Relaxed surfaces of ScVO4 (C2/m)

Miller indices refer to the conventional cell with roughly a = 10.2 Å, b = 9.3 Å, c = 7.0 Å, beta = 105.5°. A slab's termination, or an adsorbate's site, needn't be the most stable one. Unless it was free, the lattice is the bulk crystal's, which may come from another functional.

A (110) slab with H2O added as an adsorbate (2 H, 33 O, 8 Sc and 8 V atoms), relaxed in r2SCAN with the first 14 atoms held:
51
Lattice="6.8928 0 0 -1.3866 6.8349 0 0 0 26.9197" pbc="T T F"
O 5.202 0.251 6.383
O 4.059 3.001 6.599
O 2.073 4.755 6.572
O 2.353 0.674 6.668
O -0.067 2.412 6.746
O -0.68 5.313 6.741
Sc 4.19 5.136 6.859
Sc 1.937 2.644 6.991
V 5.29 1.788 7.098
V 0.841 5.897 7.186
O 5.044 1.587 8.76
O 4.249 5.251 8.821
O 1.724 2.836 8.949
O 1.088 5.872 8.861
V 4.585 5.171 10.465
V 1.503 2.422 10.563
Sc 4.847 1.621 10.805
O 0.02 1.722 10.81
Sc 1.226 5.933 10.848
O 2.734 1.202 10.869
O -0.774 5.688 10.856
O 4.399 3.577 10.954
O 3.393 6.281 11.254
O 1.493 3.932 11.468
O 4.642 1.615 12.995
O 1.342 6.1 13.158
O 5.528 6.664 13.409
O 1.713 1.958 13.523
Sc 3.516 6.435 13.519
Sc 1.294 3.934 13.618
O 3.409 4.332 13.584
O -0.742 3.775 13.817
V 1.507 0.342 13.933
V 4.621 3.093 13.984
O 3.753 6.562 15.497
O 1.694 0.185 15.609
O 4.316 2.674 15.554
O 1.323 4.174 15.685
V 3.832 6.499 17.174
O -0.632 3.323 17.331
V 0.923 3.812 17.255
Sc 1.803 0.471 17.529
O 3.925 0.71 17.73
Sc 4.184 2.913 17.745
O 3.499 4.905 17.673
O 6.723 0.199 17.782
O 1.954 2.514 17.793
O 0.93 5.36 18.322
H 1.866 5.418 18.599
O 4.464 2.875 19.603
H 4.939 2.47 20.327

A (110) slab with H2O added as an adsorbate (2 H, 33 O, 8 Sc and 8 V atoms), relaxed in r2SCAN with the first 14 atoms held:
51
Lattice="6.8928 0 0 -1.3866 6.8349 0 0 0 26.9197" pbc="T T F"
O 5.202 0.251 6.383
O 4.059 3.001 6.599
O 2.073 4.755 6.572
O 2.353 0.674 6.668
O -0.067 2.412 6.746
O -0.68 5.313 6.741
Sc 4.19 5.136 6.859
Sc 1.937 2.644 6.991
V 5.29 1.788 7.098
V 0.841 5.897 7.186
O 5.044 1.587 8.76
O 4.249 5.251 8.821
O 1.724 2.836 8.949
O 1.088 5.872 8.861
V 4.581 5.18 10.47
V 1.504 2.433 10.567
Sc 4.847 1.618 10.778
O 0.015 1.742 10.819
O 2.738 1.209 10.856
O -0.789 5.719 10.874
Sc 1.216 5.945 10.86
O 4.413 3.584 10.977
O 3.398 6.286 11.264
O 1.501 3.95 11.453
O 4.63 1.616 12.961
O 1.341 6.116 13.166
O 1.717 1.982 13.465
O -0.777 3.83 13.551
Sc 1.284 3.947 13.631
O 3.391 4.354 13.562
Sc 3.522 6.457 13.557
O 5.525 6.686 13.59
V 4.636 3.138 13.835
V 1.55 0.386 13.985
O 4.458 2.751 15.466
O 1.885 0.321 15.627
O 3.604 6.503 15.554
O 1.026 3.991 15.65
V 3.891 6.505 17.219
V 0.832 3.778 17.312
Sc 4.209 2.935 17.413
O 6.796 0.273 17.626
Sc 1.962 0.469 17.632
O 6.203 3.151 17.736
O 2.091 2.597 17.783
O 3.808 4.902 17.784
O 4.073 0.829 17.856
O 0.957 5.302 18.048
O 1.579 0.3 19.898
H 0.354 6.179 19.917
H 0.62 0.393 19.953

A (110) slab with H2O added as an adsorbate (2 H, 33 O, 8 Sc and 8 V atoms), relaxed in r2SCAN with the first 14 atoms held:
51
Lattice="6.8928 0 0 -1.3866 6.8349 0 0 0 26.9197" pbc="T T F"
O 5.202 0.251 6.383
O 4.059 3.001 6.599
O 2.073 4.755 6.572
O 2.353 0.674 6.668
O -0.067 2.412 6.746
O -0.68 5.313 6.741
Sc 4.19 5.136 6.859
Sc 1.937 2.644 6.991
V 5.29 1.788 7.098
V 0.841 5.897 7.186
O 5.044 1.587 8.76
O 4.249 5.251 8.821
O 1.724 2.836 8.949
O 1.088 5.872 8.861
V 4.586 5.179 10.468
V 1.503 2.43 10.566
Sc 4.846 1.62 10.786
O 0.016 1.736 10.818
O 2.737 1.207 10.861
O -0.778 5.708 10.861
Sc 1.226 5.939 10.852
O 4.416 3.585 10.973
O 3.401 6.285 11.265
O 1.496 3.943 11.461
O 4.632 1.618 12.974
O 1.343 6.111 13.158
O 1.714 1.972 13.472
O 5.525 6.679 13.482
Sc 1.284 3.942 13.643
O 3.394 4.352 13.57
Sc 3.519 6.454 13.551
O 6.117 3.809 13.673
V 1.527 0.368 13.943
V 4.616 3.12 13.895
O 4.358 2.711 15.498
O 3.727 6.552 15.542
O 1.795 0.258 15.605
O 1.156 4.026 15.669
V 3.894 6.497 17.221
V 0.85 3.772 17.309
Sc 4.151 2.876 17.504
Sc 1.905 0.392 17.56
O 6.21 3.122 17.585
O 3.712 4.886 17.72
O 6.783 0.222 17.774
O 4.017 0.758 17.819
O 2.04 2.529 17.832
O 0.874 5.284 18.099
O 4.49 3.196 19.762
H 5.454 3.257 19.756
H 4.187 4.114 19.802

A (110) slab with NH3 added as an adsorbate (3 H, 1 N, 32 O, 8 Sc and 8 V atoms), relaxed in r2SCAN with the first 14 atoms held:
52
Lattice="6.8928 0 0 -1.3866 6.8349 0 0 0 26.9197" pbc="T T F"
O 5.202 0.251 6.383
O 4.059 3.001 6.599
O 2.073 4.755 6.572
O 2.353 0.674 6.668
O -0.067 2.412 6.746
O -0.68 5.313 6.741
Sc 4.19 5.136 6.859
Sc 1.937 2.644 6.991
V 5.29 1.788 7.098
V 0.841 5.897 7.186
O 5.044 1.587 8.76
O 4.249 5.251 8.821
O 1.724 2.836 8.949
O 1.088 5.872 8.861
V 4.582 5.183 10.471
V 1.505 2.432 10.567
O 2.748 1.212 10.847
Sc 4.849 1.621 10.779
O 0.019 1.733 10.814
O -0.79 5.728 10.875
Sc 1.217 5.95 10.857
O 4.414 3.586 10.978
O 3.399 6.288 11.267
O 1.504 3.956 11.44
O 4.625 1.618 12.972
O 1.33 6.117 13.153
O 1.688 1.985 13.411
O 6.109 3.856 13.503
Sc 1.276 3.95 13.612
O 3.38 4.349 13.567
Sc 3.51 6.456 13.563
O 5.511 6.68 13.653
V 4.647 3.151 13.827
V 1.55 0.4 13.973
O 4.521 2.786 15.47
O 1.946 0.388 15.598
O 0.977 3.968 15.631
O 3.514 6.467 15.563
V 3.89 6.519 17.21
V 0.845 3.803 17.303
Sc 4.251 2.968 17.412
O 6.809 0.303 17.494
Sc 1.982 0.49 17.616
O 2.13 2.651 17.766
O 6.24 3.165 17.81
O 3.862 4.929 17.828
O 4.099 0.867 17.884
O 0.994 5.346 17.99
N 1.393 0.636 19.877
H 0.751 1.418 19.958
H -0.502 6.62 20.088
H 2.133 0.749 20.558

A (110) slab with NH3 added as an adsorbate (3 H, 1 N, 32 O, 8 Sc and 8 V atoms), relaxed in r2SCAN with the first 14 atoms held:
52
Lattice="6.8928 0 0 -1.3866 6.8349 0 0 0 26.9197" pbc="T T F"
O 5.202 0.251 6.383
O 4.059 3.001 6.599
O 2.073 4.755 6.572
O 2.353 0.674 6.668
O -0.067 2.412 6.746
O -0.68 5.313 6.741
Sc 4.19 5.136 6.859
Sc 1.937 2.644 6.991
V 5.29 1.788 7.098
V 0.841 5.897 7.186
O 5.044 1.587 8.76
O 4.249 5.251 8.821
O 1.724 2.836 8.949
O 1.088 5.872 8.861
V 4.586 5.173 10.466
V 1.504 2.423 10.563
Sc 4.848 1.62 10.803
O 0.022 1.721 10.813
Sc 1.226 5.937 10.849
O 2.737 1.204 10.867
O -0.775 5.695 10.858
O 4.407 3.578 10.957
O 3.394 6.281 11.257
O 1.493 3.936 11.464
O 4.645 1.609 12.986
O 1.342 6.105 13.157
O 5.529 6.663 13.437
O 1.713 1.96 13.517
Sc 3.518 6.438 13.53
Sc 1.294 3.939 13.614
O 3.411 4.34 13.572
O -0.739 3.77 13.818
V 1.514 0.347 13.941
V 4.617 3.093 13.966
O 4.29 2.66 15.525
O 3.744 6.545 15.524
O 1.723 0.2 15.616
O 1.339 4.209 15.666
V 0.903 3.823 17.224
V 3.852 6.517 17.202
O -0.658 3.359 17.283
Sc 1.827 0.482 17.535
O 1.941 2.527 17.749
Sc 4.172 2.923 17.722
O 3.552 4.931 17.748
O 6.744 0.232 17.785
O 3.951 0.737 17.771
O 0.942 5.357 18.31
H 1.884 5.392 18.577
N 4.451 2.843 19.699
H 4.654 2.01 20.238
H 4.627 3.645 20.292

A (110) slab with NH3 added as an adsorbate (3 H, 1 N, 32 O, 8 Sc and 8 V atoms), relaxed in r2SCAN with the first 14 atoms held:
52
Lattice="6.8928 0 0 -1.3866 6.8349 0 0 0 26.9197" pbc="T T F"
O 5.202 0.251 6.383
O 4.059 3.001 6.599
O 2.073 4.755 6.572
O 2.353 0.674 6.668
O -0.067 2.412 6.746
O -0.68 5.313 6.741
Sc 4.19 5.136 6.859
Sc 1.937 2.644 6.991
V 5.29 1.788 7.098
V 0.841 5.897 7.186
O 5.044 1.587 8.76
O 4.249 5.251 8.821
O 1.724 2.836 8.949
O 1.088 5.872 8.861
V 4.588 5.18 10.468
V 1.503 2.429 10.567
Sc 4.847 1.622 10.788
O 0.018 1.729 10.815
O 2.742 1.207 10.856
O -0.777 5.713 10.86
Sc 1.229 5.939 10.85
O 4.415 3.586 10.973
O 3.398 6.287 11.263
O 1.499 3.943 11.457
O 4.626 1.619 12.977
O 1.339 6.11 13.154
O 1.705 1.974 13.452
O 5.519 6.671 13.486
Sc 1.28 3.942 13.644
O 3.388 4.354 13.579
Sc 3.51 6.454 13.554
O 6.116 3.816 13.673
V 1.522 0.372 13.928
V 4.618 3.123 13.897
O 4.369 2.707 15.498
O 3.718 6.559 15.544
O 1.803 0.275 15.589
O 1.161 4.037 15.674
V 3.899 6.503 17.222
V 0.849 3.788 17.315
Sc 1.91 0.405 17.537
Sc 4.163 2.9 17.518
O 6.211 3.145 17.576
O 3.718 4.893 17.715
O 6.783 0.246 17.779
O 4.015 0.758 17.831
O 2.038 2.536 17.85
O 0.876 5.303 18.108
N 4.439 3.032 19.834
H 5.059 3.819 19.982
H 4.866 2.208 20.24
H 3.567 3.219 20.312

A (110) slab with NH3 added as an adsorbate (3 H, 1 N, 32 O, 8 Sc and 8 V atoms), relaxed in r2SCAN with the first 14 atoms held:
52
Lattice="6.8928 0 0 -1.3866 6.8349 0 0 0 26.9197" pbc="T T F"
O 5.202 0.251 6.383
O 4.059 3.001 6.599
O 2.073 4.755 6.572
O 2.353 0.674 6.668
O -0.067 2.412 6.746
O -0.68 5.313 6.741
Sc 4.19 5.136 6.859
Sc 1.937 2.644 6.991
V 5.29 1.788 7.098
V 0.841 5.897 7.186
O 5.044 1.587 8.76
O 4.249 5.251 8.821
O 1.724 2.836 8.949
O 1.088 5.872 8.861
V 4.582 5.182 10.471
V 1.507 2.434 10.567
O 2.745 1.212 10.848
Sc 4.85 1.62 10.778
O 0.017 1.745 10.818
O -0.79 5.726 10.877
Sc 1.217 5.95 10.857
O 4.415 3.586 10.979
O 3.401 6.287 11.269
O 1.507 3.958 11.442
O 4.626 1.616 12.971
O 1.333 6.116 13.154
O 1.688 1.984 13.409
O -0.777 3.844 13.497
Sc 1.28 3.95 13.614
O 3.387 4.347 13.57
Sc 3.514 6.455 13.565
O 5.515 6.679 13.655
V 4.65 3.147 13.827
V 1.553 0.4 13.974
O 4.53 2.782 15.471
O 1.952 0.391 15.599
O 0.979 3.968 15.632
O 3.521 6.468 15.565
V 3.897 6.516 17.212
V 0.849 3.798 17.305
Sc 4.255 2.963 17.412
O 6.818 0.294 17.5
Sc 1.99 0.484 17.616
O 2.134 2.647 17.768
O 6.243 3.164 17.815
O 3.868 4.926 17.828
O 4.109 0.864 17.888
O 0.996 5.339 17.996
N 1.399 0.65 19.873
H 0.693 1.377 19.911
H -0.426 6.606 20.123
H 2.119 0.859 20.554

A (110) slab with NH3 added as an adsorbate (3 H, 1 N, 32 O, 8 Sc and 8 V atoms), relaxed in r2SCAN with the first 14 atoms held:
52
Lattice="6.8928 0 0 -1.3866 6.8349 0 0 0 26.9197" pbc="T T F"
O 5.202 0.251 6.383
O 4.059 3.001 6.599
O 2.073 4.755 6.572
O 2.353 0.674 6.668
O -0.067 2.412 6.746
O -0.68 5.313 6.741
Sc 4.19 5.136 6.859
Sc 1.937 2.644 6.991
V 5.29 1.788 7.098
V 0.841 5.897 7.186
O 5.044 1.587 8.76
O 4.249 5.251 8.821
O 1.724 2.836 8.949
O 1.088 5.872 8.861
V 4.585 5.178 10.468
V 1.503 2.43 10.567
Sc 4.846 1.619 10.786
O 0.015 1.739 10.817
O 2.734 1.206 10.861
O -0.779 5.707 10.861
Sc 1.225 5.936 10.852
O 4.415 3.584 10.973
O 3.398 6.285 11.263
O 1.496 3.942 11.464
O 4.632 1.619 12.967
O 1.342 6.112 13.165
O 1.713 1.972 13.477
O 5.521 6.679 13.457
Sc 1.285 3.944 13.648
O 3.398 4.359 13.568
Sc 3.518 6.457 13.553
O 6.121 3.798 13.718
V 1.518 0.367 13.937
V 4.609 3.115 13.898
O 4.311 2.682 15.485
O 3.75 6.57 15.547
O 1.754 0.248 15.604
O 1.217 4.053 15.676
V 3.887 6.497 17.228
V 0.849 3.778 17.301
Sc 4.14 2.891 17.5
O 6.202 3.131 17.493
Sc 1.882 0.386 17.551
O 3.702 4.882 17.708
O 6.763 0.227 17.825
O 3.995 0.744 17.823
O 2.018 2.522 17.857
O 0.845 5.281 18.119
N 4.562 2.998 19.796
H 5.161 3.809 19.902
H 5.078 2.181 20.101
H 3.75 3.116 20.387

A (110) slab (32 O, 8 Sc and 8 V atoms), relaxed in r2SCAN with the first 14 atoms held:
48
Lattice="6.8928 0 0 -1.3866 6.8349 0 0 0 26.9197" pbc="T T F"
O 5.202 0.251 6.383
O 4.059 3.001 6.599
O 2.073 4.755 6.572
O 2.353 0.674 6.668
O -0.067 2.412 6.746
O -0.68 5.313 6.741
Sc 4.19 5.136 6.859
Sc 1.937 2.644 6.991
V 5.29 1.788 7.098
V 0.841 5.897 7.186
O 5.044 1.587 8.76
O 4.249 5.251 8.821
O 1.724 2.836 8.949
O 1.088 5.872 8.861
V 4.584 5.182 10.47
V 1.503 2.433 10.567
Sc 4.846 1.62 10.78
O 0.015 1.742 10.819
O 2.738 1.209 10.855
O -0.784 5.719 10.869
Sc 1.223 5.942 10.854
O 4.417 3.587 10.981
O 3.4 6.288 11.265
O 1.499 3.949 11.455
O 4.626 1.62 12.966
O 1.338 6.117 13.157
O 1.709 1.982 13.444
O 5.522 6.686 13.543
O 6.11 3.828 13.603
Sc 1.278 3.949 13.641
O 3.386 4.361 13.567
Sc 3.515 6.463 13.568
V 1.539 0.387 13.949
V 4.621 3.136 13.853
O 4.4 2.732 15.472
O 1.867 0.313 15.6
O 3.66 6.535 15.56
O 1.082 3.98 15.66
V 3.9 6.506 17.237
V 0.833 3.777 17.322
Sc 4.186 2.922 17.429
Sc 1.936 0.43 17.561
O 6.807 0.253 17.688
O 6.19 3.153 17.672
O 4.052 0.812 17.848
O 2.065 2.565 17.821
O 3.772 4.893 17.751
O 0.922 5.315 18.037
